Relaxed structures: R-3m KNdTe2(0001) on R-3m Tl2O(0001)

4 cells of KNdTe2(0001) on 7 of Tl2O(0001), with [2-1-10] along [41-50]; the film is strained by +1.1% and +1.1% in the plane and −1.1% along its normal. The learned potential PET-MAD placed the film on the substrate, for up to three pairs of terminations. DFT then relaxed up to 6 Å on each side of the interface, with the rest of the substrate held and the rest of the film rigid, and the same atoms of each slab alone.

The interface (12 K, 12 Nd, 28 O, 24 Te and 56 Tl atoms), relaxed in r2SCAN+rVV10:
132
Lattice="-1.7563 9.1257 0 -7.025 -6.0838 0 0 0 64" pbc="T T F"
Tl -7.025 -2.031 7.678
Tl -3.513 -2.031 7.678
Tl -5.269 1.011 7.678
Tl -1.757 1.011 7.678
Tl -7.025 4.053 7.678
Tl -3.513 4.053 7.678
Tl -1.757 7.095 7.678
O -5.275 -3.046 9.185
O -7.031 -0.004 9.185
O -3.518 -0.004 9.185
O -0.006 -0.004 9.185
O -5.275 3.038 9.185
O -1.762 3.038 9.185
O -3.518 6.08 9.185
Tl -7.025 -4.057 10.7
Tl -5.269 -1.015 10.7
Tl -1.756 -1.015 10.7
Tl -7.025 2.027 10.7
Tl -3.513 2.027 10.7
Tl -5.269 5.069 10.7
Tl -1.756 5.069 10.7
Tl -5.269 -3.042 14.042
Tl -7.025 0 14.042
Tl -3.513 0 14.042
Tl 0 0 14.042
Tl -5.269 3.042 14.042
Tl -1.756 3.042 14.042
Tl -3.512 6.084 14.042
O -7.025 -4.056 15.557
O -5.269 -1.014 15.557
O -1.756 -1.014 15.557
O -7.025 2.028 15.557
O -3.512 2.028 15.557
O -5.269 5.07 15.557
O -1.756 5.07 15.557
Tl -7.025 -2.028 17.066
Tl -3.512 -2.028 17.066
Tl -5.269 1.014 17.066
Tl -1.756 1.014 17.066
Tl -7.025 4.056 17.066
Tl -3.512 4.056 17.066
Tl -1.756 7.098 17.066
Tl -5.269 -3.042 20.414
Tl -7.025 0 20.414
Tl -3.513 0 20.414
Tl 0 0 20.414
Tl -5.269 3.042 20.414
Tl -1.756 3.042 20.414
Tl -3.512 6.084 20.414
O -7.025 -4.056 21.924
O -5.269 -1.014 21.924
O -1.756 -1.014 21.924
O -7.025 2.028 21.924
O -3.512 2.028 21.924
O -5.269 5.07 21.924
O -1.756 5.07 21.924
Tl -7.025 -2.028 23.439
Tl -3.512 -2.028 23.439
Tl -5.269 1.014 23.439
Tl -1.756 1.014 23.439
Tl -7.025 4.056 23.439
Tl -3.512 4.056 23.439
Tl -1.756 7.098 23.439
Tl -3.469 2.032 26.748
Tl -7 -4.033 26.804
Tl -5.272 -1.038 26.788
Tl -1.736 -1.028 26.785
Tl -7.008 2.025 26.763
Tl -5.253 5.093 26.806
Tl -1.747 5.078 26.817
O -3.501 -2.016 28.321
O -5.212 1.002 28.252
O -1.707 0.987 28.289
O -7.018 4.03 28.299
O -3.498 4.031 28.318
O -1.722 7.116 28.312
O -7.037 -2.006 28.366
Tl -3.523 -0.015 29.731
Tl -5.214 3.042 29.73
Tl -7.005 -0.007 29.815
Tl -8.749 3.036 29.761
Tl -1.738 3.034 29.832
Tl -5.249 -3.056 29.901
Tl -3.494 6.092 29.889
K -2.031 0.713 32.784
K -6.521 2.16 32.794
Te -6.444 -4.859 34.709
Te -2.957 -1.882 34.663
Te -7.364 -0.386 34.683
Te -3.831 2.738 34.687
Nd -4.716 0.15 36.408
Nd -1.196 3.23 36.438
Nd -5.574 4.76 36.43
Nd -2.081 7.756 36.416
Te -5.586 -2.361 38.174
Te -2.074 0.681 38.174
Te -6.465 2.202 38.174
Te -2.952 5.244 38.174
K -6.465 -4.898 40.443
K -2.953 -1.856 40.443
K -7.343 -0.335 40.443
K -3.831 2.707 40.443
Te -4.709 0.171 42.713
Te -1.196 3.213 42.713
Te -5.587 4.734 42.713
Te -2.074 7.776 42.713
Nd -5.587 -2.361 44.456
Nd -2.075 0.681 44.456
Nd -6.465 2.202 44.456
Nd -2.953 5.243 44.456
Te -6.465 -4.896 46.201
Te -2.952 -1.854 46.201
Te -7.343 -0.333 46.201
Te -3.83 2.709 46.201
K -4.709 0.172 48.47
K -1.196 3.214 48.47
K -5.587 4.735 48.47
K -2.075 7.777 48.47
Te -5.587 -2.364 50.74
Te -2.074 0.678 50.74
Te -6.465 2.199 50.74
Te -2.952 5.241 50.74
Nd -6.455 -4.876 52.522
Nd -2.957 -1.876 52.536
Nd -7.348 -0.355 52.536
Nd -3.82 2.728 52.522
Te -4.713 0.156 54.34
Te -1.186 3.238 54.312
Te -5.577 4.759 54.312
Te -2.079 7.761 54.34
K -2.065 0.703 56.246
K -6.455 2.224 56.246

The strained slab of R-3m KNdTe2(0001) alone (12 K, 12 Nd and 24 Te atoms), relaxed in r2SCAN+rVV10:
48
Lattice="-1.7563 9.1257 0 -7.025 -6.0838 0 0 0 38.4" pbc="T T F"
K -2.078 0.664 7.536
K -6.469 2.184 7.535
Te -6.454 -4.869 9.419
Te -2.961 -1.885 9.425
Te -7.352 -0.364 9.425
Te -3.819 2.736 9.419
Nd -4.714 0.151 11.167
Nd -1.187 3.238 11.181
Nd -5.577 4.759 11.181
Nd -2.08 7.755 11.167
Te -5.585 -2.36 12.918
Te -2.072 0.682 12.918
Te -6.463 2.203 12.918
Te -2.95 5.245 12.918
K -6.463 -4.897 15.187
K -2.951 -1.855 15.187
K -7.342 -0.334 15.187
K -3.829 2.708 15.187
Te -4.707 0.172 17.457
Te -1.194 3.214 17.457
Te -5.585 4.735 17.457
Te -2.072 7.777 17.457
Nd -5.585 -2.36 19.2
Nd -2.073 0.682 19.2
Nd -6.463 2.203 19.2
Nd -2.951 5.244 19.2
Te -6.463 -4.895 20.945
Te -2.95 -1.853 20.945
Te -7.341 -0.332 20.945
Te -3.828 2.71 20.945
K -4.707 0.173 23.214
K -1.195 3.215 23.214
K -5.585 4.736 23.214
K -2.073 7.778 23.214
Te -5.585 -2.363 25.484
Te -2.072 0.679 25.484
Te -6.463 2.2 25.484
Te -2.951 5.242 25.484
Nd -6.453 -4.875 27.266
Nd -2.955 -1.875 27.28
Nd -7.346 -0.354 27.28
Nd -3.818 2.729 27.266
Te -4.712 0.157 29.084
Te -1.184 3.239 29.056
Te -5.575 4.76 29.056
Te -2.078 7.762 29.084
K -2.063 0.704 30.99
K -6.454 2.225 30.99

The interface (12 K, 12 Nd, 28 O, 24 Te and 56 Tl atoms), relaxed in r2SCAN+rVV10:
132
Lattice="-1.7563 9.1257 0 -7.025 -6.0838 0 0 0 64" pbc="T T F"
Tl -7.024 -2.026 7.6
Tl -3.511 -2.026 7.6
Tl -5.268 1.016 7.6
Tl -1.755 1.016 7.6
Tl -7.024 4.058 7.6
Tl -3.511 4.058 7.6
Tl -1.755 7.1 7.6
O -5.273 -3.041 9.107
O -7.029 0.001 9.107
O -3.517 0.001 9.107
O -0.005 0.001 9.107
O -5.273 3.043 9.107
O -1.761 3.043 9.107
O -3.517 6.085 9.107
Tl -7.024 -4.051 10.624
Tl -5.268 -1.009 10.624
Tl -1.755 -1.01 10.624
Tl -7.024 2.032 10.624
Tl -3.511 2.032 10.624
Tl -5.268 5.074 10.624
Tl -1.755 5.074 10.624
Tl -7.025 -2.028 14.056
Tl -3.512 -2.028 14.056
Tl -5.269 1.014 14.056
Tl -1.756 1.014 14.056
Tl -7.025 4.056 14.056
Tl -3.512 4.056 14.056
Tl -1.756 7.098 14.056
O -5.269 -3.042 15.566
O -7.025 0 15.566
O -3.513 0 15.566
O 0 0 15.566
O -5.269 3.042 15.566
O -1.756 3.042 15.566
O -3.512 6.084 15.566
Tl -7.025 -4.056 17.081
Tl -5.269 -1.014 17.081
Tl -1.756 -1.014 17.081
Tl -7.025 2.028 17.081
Tl -3.512 2.028 17.081
Tl -5.269 5.07 17.081
Tl -1.756 5.07 17.081
Tl -5.269 -3.042 20.417
Tl -7.025 0 20.417
Tl -3.513 0 20.417
Tl 0 0 20.417
Tl -5.269 3.042 20.417
Tl -1.756 3.042 20.417
Tl -3.512 6.084 20.417
O -7.025 -4.056 21.932
O -5.269 -1.014 21.932
O -1.756 -1.014 21.932
O -7.025 2.028 21.932
O -3.512 2.028 21.932
O -5.269 5.07 21.932
O -1.756 5.07 21.932
Tl -7.025 -2.028 23.442
Tl -3.512 -2.028 23.442
Tl -5.269 1.014 23.442
Tl -1.756 1.014 23.442
Tl -7.025 4.056 23.442
Tl -3.512 4.056 23.442
Tl -1.756 7.098 23.442
Tl -7.006 -0.008 26.829
Tl -3.466 0 26.812
Tl -5.27 -3.071 26.855
Tl -1.744 3.049 26.887
Tl -8.753 3.062 26.871
Tl -5.25 3.062 26.873
Tl -3.489 6.065 26.851
O -5.207 -1.03 28.312
O -7.032 -4.039 28.435
O -1.702 -1.044 28.352
O -7.013 1.999 28.36
O -3.492 1.999 28.381
O -5.253 5.077 28.387
O -1.719 5.085 28.378
Tl -3.519 -2.048 29.797
Tl -5.209 1.008 29.792
Tl -1.724 7.089 29.827
Tl -7 -2.036 29.886
Tl -1.735 1.003 29.894
Tl -7.001 4.037 29.968
Tl -3.489 4.06 29.958
K -2.055 -1.264 32.853
K -6.544 0.186 32.863
Te -7.389 -2.362 34.748
Te -4.738 5.267 34.729
Te -3.854 0.764 34.754
Te -8.224 2.293 34.777
Nd -4.741 -1.825 36.475
Nd -1.219 1.255 36.506
Nd -5.598 2.785 36.498
Nd -2.105 5.781 36.483
Te -5.611 -4.336 38.243
Te -2.098 -1.294 38.243
Te -6.489 0.227 38.243
Te -2.976 3.269 38.243
K -7.367 -2.31 40.512
K -3.855 0.732 40.512
K -8.246 2.253 40.512
K -4.733 5.295 40.512
Te -4.733 -1.804 42.782
Te -1.22 1.238 42.782
Te -5.611 2.759 42.782
Te -2.098 5.801 42.782
Nd -5.611 -4.336 44.525
Nd -2.099 -1.294 44.525
Nd -6.489 0.226 44.525
Nd -2.977 3.268 44.525
Te -7.367 -2.308 46.27
Te -3.854 0.734 46.27
Te -8.245 2.255 46.27
Te -4.732 5.297 46.27
K -4.733 -1.803 48.539
K -1.221 1.239 48.539
K -5.611 2.76 48.539
K -2.099 5.802 48.539
Te -5.611 -4.339 50.809
Te -2.098 -1.297 50.809
Te -6.489 0.224 50.809
Te -2.977 3.266 50.809
Nd -7.372 -2.33 52.605
Nd -3.844 0.753 52.591
Nd -8.235 2.274 52.591
Nd -4.738 5.274 52.605
Te -4.738 -1.819 54.409
Te -1.21 1.263 54.381
Te -5.601 2.784 54.381
Te -2.103 5.786 54.409
K -2.089 -1.272 56.315
K -6.479 0.248 56.315
